Relaxed structures: SiH on ZrS2

In the stack, the two sheets are strained by up to about 3% to share a cell.

The stack (H24S26Si24Zr13), relaxed in r2SCAN+rVV10:
87
Lattice="13.3109 0 0 -6.6555 11.5276 0 0 0 23.2348" pbc="T T F"
S 7.679 0.296 7.007
S 4.096 1.183 7.006
S 0.511 2.07 7.006
S 10.239 2.956 7.007
S 6.656 3.842 7.007
S 3.072 4.729 7.006
S -0.512 5.617 7.007
S 9.216 6.502 7.006
S 5.631 7.389 7.006
S 2.047 8.275 7.007
S -1.534 9.163 7.006
S -5.119 10.05 7.006
S 4.606 10.936 7.006
Zr 0 0 8.441
Zr 9.726 0.885 8.441
Zr 6.142 1.774 8.441
Zr 2.559 2.662 8.441
Zr -1.024 3.547 8.442
Zr 8.703 4.432 8.441
Zr 5.121 5.321 8.441
Zr 1.535 6.207 8.443
Zr -2.047 7.094 8.442
Zr 7.681 7.98 8.44
Zr 4.095 8.867 8.441
Zr 0.512 9.753 8.442
Zr -3.071 10.642 8.441
S 2.044 0.594 9.871
S 11.771 1.474 9.875
S 8.191 2.364 9.88
S 4.607 3.252 9.879
S 1.019 4.14 9.88
S -2.56 5.025 9.881
S 7.17 5.912 9.877
S 3.586 6.796 9.88
S 0.001 7.686 9.883
S -3.578 8.575 9.873
S 6.146 9.456 9.868
S 2.559 10.34 9.878
S -1.025 11.235 9.879
H 2.531 0.168 12.528
H 9.184 0.172 12.523
H -0.796 2.093 12.525
H 5.857 2.09 12.521
H 2.53 4.013 12.522
H 9.184 4.013 12.521
H -0.799 5.933 12.52
H 5.854 5.934 12.523
H -4.129 7.852 12.526
H 2.527 7.857 12.521
H -0.799 9.774 12.522
H 5.855 9.778 12.529
Si 2.529 0.169 14.018
Si 9.184 0.172 14.014
Si -0.798 2.092 14.016
Si 5.857 2.091 14.013
Si 2.53 4.012 14.013
Si 9.184 4.012 14.013
Si -0.799 5.934 14.012
Si 5.855 5.934 14.014
Si -4.128 7.854 14.017
Si 2.528 7.856 14.013
Si -0.799 9.775 14.014
Si 5.856 9.777 14.02
Si 0.31 0.17 14.747
Si 6.965 0.17 14.746
Si 3.638 2.091 14.746
Si 10.294 2.092 14.746
Si 0.31 4.013 14.745
Si 6.965 4.013 14.745
Si -3.018 5.933 14.746
Si 3.637 5.934 14.746
Si 0.31 7.855 14.746
Si 6.965 7.855 14.746
Si -3.018 9.776 14.746
Si 3.637 9.777 14.746
H 0.31 0.17 16.238
H 6.965 0.17 16.237
H 3.638 2.091 16.237
H 10.293 2.092 16.237
H 0.31 4.013 16.237
H 6.965 4.013 16.237
H -3.017 5.933 16.238
H 3.637 5.934 16.238
H 0.31 7.855 16.237
H 6.965 7.855 16.238
H -3.017 9.776 16.238
H 3.637 9.776 16.237
